Relaxed point defects in Ti2GeN (P63/mmc)

Each is one defect in a periodic cell, named by the atoms that it adds and removes. Nearby atoms may have rearranged, and its site needn't be the most stable one. Unless it was free, the lattice is the bulk crystal's, which may come from another functional.

One N vacancy (Ge24N23Ti48), relaxed in r2SCAN:
95
Lattice="-9.0744 -5.2391 0 9.0744 -5.2391 0 0 0 12.86" pbc="T T T"
N -1.519 -7.847 0
N 1.519 -7.847 0
N -6.036 -5.239 0
N -3.025 -5.239 0
N 0 -5.239 0
N 3.025 -5.239 0
N 6.036 -5.239 0
N -4.537 -2.62 0
N -1.519 -2.631 0
N 1.519 -2.631 0
N 4.537 -2.62 0
Ti -3.031 -6.981 1.15
Ti 0 -7.011 1.151
Ti 3.031 -6.981 1.15
Ti -4.53 -4.363 1.15
Ti -1.513 -4.373 1.15
Ti 1.513 -4.373 1.15
Ti 4.53 -4.363 1.15
Ti -7.527 -4.345 1.168
Ti 7.527 -4.345 1.168
Ti 0 -1.787 1.168
Ti -3.003 -1.734 1.151
Ti 3.003 -1.734 1.151
Ge 0 -8.754 3.217
Ge -4.55 -6.118 3.213
Ge -1.501 -6.121 3.213
Ge 1.501 -6.121 3.213
Ge 4.55 -6.118 3.213
Ge -6.051 -3.494 3.216
Ge -3.023 -3.479 3.213
Ge 0 -3.491 3.216
Ge 3.023 -3.479 3.213
Ge 6.051 -3.494 3.216
Ge -1.493 -0.862 3.217
Ge 1.493 -0.862 3.217
Ti -3.026 -6.984 5.274
Ti 0 -6.986 5.288
Ti 3.026 -6.984 5.274
Ti -7.56 -4.365 5.276
Ti -4.535 -4.366 5.274
Ti -1.514 -4.368 5.274
Ti 1.514 -4.368 5.274
Ti 4.535 -4.366 5.274
Ti 7.56 -4.365 5.276
Ti -3.024 -1.746 5.288
Ti 0 -1.748 5.276
Ti 3.024 -1.746 5.288
N -1.513 -7.857 6.43
N 1.513 -7.857 6.43
N -6.048 -5.239 6.43
N -3.025 -5.239 6.43
N 0 -5.239 6.43
N 3.025 -5.239 6.43
N 6.048 -5.239 6.43
N -4.537 -2.62 6.43
N -1.513 -2.621 6.43
N 1.513 -2.621 6.43
N 4.537 -2.62 6.43
N 0 0 6.43
Ti 0 -8.73 7.584
Ti -4.535 -6.112 7.586
Ti -1.514 -6.111 7.586
Ti 1.514 -6.111 7.586
Ti 4.535 -6.112 7.586
Ti -6.05 -3.493 7.572
Ti -3.026 -3.495 7.586
Ti 0 -3.492 7.572
Ti 3.026 -3.495 7.586
Ti 6.05 -3.493 7.572
Ti -1.514 -0.874 7.584
Ti 1.514 -0.874 7.584
Ge -3.023 -6.999 9.647
Ge 0 -6.988 9.644
Ge 3.023 -6.999 9.647
Ge -7.581 -4.377 9.643
Ge -4.55 -4.36 9.647
Ge -1.501 -4.358 9.647
Ge 1.501 -4.358 9.647
Ge 4.55 -4.36 9.647
Ge 7.581 -4.377 9.643
Ge -3.023 -1.745 9.644
Ge 0 -1.724 9.643
Ge 3.023 -1.745 9.644
Ti 0 -8.691 11.692
Ti -4.53 -6.115 11.71
Ti -1.513 -6.105 11.71
Ti 1.513 -6.105 11.71
Ti 4.53 -6.115 11.71
Ti -6.071 -3.505 11.709
Ti -3.031 -3.497 11.71
Ti 0 -3.468 11.709
Ti 3.031 -3.497 11.71
Ti 6.071 -3.505 11.709
Ti -1.548 -0.894 11.692
Ti 1.548 -0.894 11.692
